Relaxed point defects in MnFe4Si3 (Amm2)

Each is one defect in a periodic cell, named by the atoms that it adds and removes. Nearby atoms may have rearranged, and its site needn't be the most stable one. Unless it was free, the lattice is the bulk crystal's, which may come from another functional.

One interstitial C atom (CFe24Mn6Si18, net moment 59.6 μB), relaxed in r2SCAN with the lattice free:
49
Lattice="4.6572 5.8244 3.4107 0 -11.6488 0 13.9829 0 -0.0153" pbc="T T T"
Mn 4.642 -10.293 -0.004
Mn 9.3 -10.317 0.019
Mn 13.98 -10.319 0.02
Mn 4.642 -1.362 -0.004
Mn 9.3 -1.337 0.019
Mn 13.98 -1.336 0.02
Si 2.322 -5.827 0.084
Si 6.985 -5.827 0.108
Si 11.615 -5.827 0.12
Fe 1.155 -7.791 0.817
Fe 3.496 -7.806 0.812
Fe 5.819 -7.778 0.817
Fe 8.157 -7.79 0.821
Fe 10.478 -7.813 0.797
Fe 12.815 -7.797 0.794
Fe 1.155 -3.864 0.817
Fe 5.819 -3.877 0.817
Fe 8.157 -3.865 0.821
Fe 12.815 -3.858 0.794
Fe 3.496 -3.849 0.812
Fe 10.478 -3.841 0.797
C 3.452 -0.003 0.812
Si 4.635 -5.827 1.43
Si 9.349 -5.827 1.402
Si 13.975 -5.827 1.421
Fe 2.339 -1.387 1.623
Fe 6.975 -1.368 1.602
Fe 11.643 -1.358 1.62
Fe 2.339 1.381 1.623
Fe 6.975 1.362 1.602
Fe 11.643 1.352 1.62
Si 4.674 -2.336 2.206
Si 9.324 -2.315 2.202
Si 13.974 -2.326 2.195
Si 4.674 2.33 2.206
Si 9.324 2.309 2.202
Si 13.974 2.32 2.195
Fe 4.596 -0.003 2.439
Fe 13.964 -0.003 2.436
Fe 11.635 -5.827 2.513
Fe 16.3 -5.827 2.466
Fe 9.314 -0.003 2.466
Fe 7.005 -5.827 2.571
Si 6.955 -3.475 2.837
Si 11.636 -3.51 2.848
Si 6.955 3.469 2.837
Si 11.636 3.504 2.848
Si 16.301 -3.538 2.855
Si 16.301 3.532 2.855
